Relaxed crystal structures

CsIO3 (Pmn21), relaxed in r2SCAN:
{"group": "Pmn2_1", "cell": {"a": 6.643, "b": 4.675, "c": 6.636}, "sites": [["Cs", "2a", 0, 0.004, 0], ["I", "2a", 0, 0.522, 0.4829], ["O", "2a", 0, 0.9067, 0.5183], ["O", "4b", 0.2095, 0.4863, 0.3096]]}

CsBiTeO6 (P312), relaxed in r2SCAN:
{"group": "P312", "cell": {"a": 5.43, "c": 6.8}, "sites": [["Cs", "1a", 0, 0, 0], ["Bi", "1d", "1/3", "2/3", 0.5], ["Te", "1f", "2/3", "1/3", 0.5], ["O", "6l", 0.3972, 0.0234, 0.3335]]}

CsAuTeO5 (Cmcm), relaxed in r2SCAN:
{"group": "Cmcm", "cell": {"a": 5.903, "b": 13.539, "c": 7.53}, "sites": [["Cs", "4c", 0, 0.7359, 0.25], ["Te", "4a", 0, 0, 0], ["Au", "4b", 0, 0.5, 0], ["O", "4c", 0, 0.038, 0.25], ["O", "16h", 0.2426, 0.0941, 0.9653]]}

Cs2Hg3Te2O10 (C2/m), relaxed in r2SCAN:
{"group": "C2/m", "cell": {"a": 5.899, "b": 16.18, "c": 7.059, "beta": 96.07}, "sites": [["Cs", "4h", 0, 0.132, 0.5], ["Hg", "2a", 0, 0, 0], ["Hg", "4g", 0, 0.2035, 0], ["Te", "4g", 0, 0.4015, 0], ["O", "4i", 0.6316, 0, 0.1541], ["O", "8j", 0.151, 0.3216, 0.1687], ["O", "8j", 0.7381, 0.4014, 0.1438]]}

Cs2Hg3Te2O10 (P-1), relaxed in r2SCAN:
{"group": "P-1", "cell": {"a": 6.014, "b": 8.964, "c": 6.988, "alpha": 77.59, "beta": 92.93, "gamma": 114.43}, "sites": [["Cs", "2i", 0.673, 0.2584, 0.5109], ["Hg", "1d", 0.5, 0, 0], ["Hg", "2i", 0.6834, 0.4228, -0.0086], ["Te", "2i", 0.0896, 0.1819, 0.0416], ["O", "2i", 0.087, 0.9526, 0.1573], ["O", "2i", 0.2711, 0.283, 0.2366], ["O", "2i", 0.9414, 0.6164, 0.1137], ["O", "2i", 0.7805, 0.1232, 0.1726], ["O", "2i", 0.6104, 0.7532, 0.1188]]}

CsAuTeO5 (C2/m), relaxed in r2SCAN:
{"group": "C2/m", "cell": {"a": 10.895, "b": 10.946, "c": 7.618, "beta": 122.69}, "sites": [["Cs", "4i", 0.2814, 0, 0.3847], ["Te", "4g", 0, 0.3608, 0], ["Au", "4e", 0.25, 0.25, 0], ["O", "8j", 0.427, 0.1485, 0.1813], ["O", "8j", 0.1575, 0.2475, 0.1657], ["O", "4i", 0.6244, 0, 0.1644]]}

CsAuTeO5 (C2/m), relaxed in r2SCAN:
{"group": "C2/m", "cell": {"a": 10.76, "b": 11.283, "c": 7.807, "beta": 107.42}, "sites": [["Cs", "2a", 0, 0, 0], ["Cs", "2d", 0, 0.5, 0.5], ["Au", "4e", 0.25, 0.25, 0], ["Te", "4g", 0, 0.3653, 0], ["O", "4i", 0.4086, 0, 0.8545], ["O", "8j", 0.1126, 0.3556, 0.8487], ["O", "8j", 0.1232, 0.2512, 0.1416]]}

Cs2Pt3Te2O12 (C2/m), relaxed in r2SCAN:
{"group": "C2/m", "cell": {"a": 5.311, "b": 21.343, "c": 6.85, "beta": 91.67}, "sites": [["Cs", "4h", 0, 0.4053, 0.5], ["Pt", "2a", 0, 0, 0], ["Pt", "4g", 0, 0.2859, 0], ["Te", "4g", 0, 0.137, 0], ["O", "8j", 0.1078, 0.0733, 0.1749], ["O", "8j", 0.6937, 0.1495, 0.1452], ["O", "8j", 0.1774, 0.2134, 0.1458]]}

Cs2Pt3Te2O12 (P-1), relaxed in r2SCAN:
{"group": "P-1", "cell": {"a": 5.304, "b": 10.859, "c": 7.685, "alpha": 57.9, "beta": 86.19, "gamma": 102.35}, "sites": [["Cs", "2i", 0.4158, 0.8104, 0.3994], ["Pt", "1a", 0, 0, 0], ["Pt", "2i", 0.2818, 0.5724, 0.0024], ["Te", "2i", 0.1509, 0.274, -0.0014], ["O", "2i", 0.146, 0.0693, 0.1822], ["O", "2i", -0.039, 0.7743, 0.192], ["O", "2i", 0.8058, 0.2337, 0.1569], ["O", "2i", 0.4846, 0.6389, 0.1595], ["O", "2i", 0.3479, 0.3626, 0.157], ["O", "2i", 0.9094, 0.5089, 0.1569]]}

CsVTeO6 (Imma), relaxed in r2SCAN:
{"group": "Imma", "cell": {"a": 7.009, "b": 7.174, "c": 10.036}, "sites": [["Cs", "4e", 0, 0.25, 0.6146], ["Te", "4a", 0, 0, 0], ["V", "4c", 0.25, 0.25, 0.25], ["O", "4e", 0, 0.25, 0.9229], ["O", "4e", 0, 0.25, 0.2994], ["O", "16j", 0.1965, 0.0634, 0.1233]]}
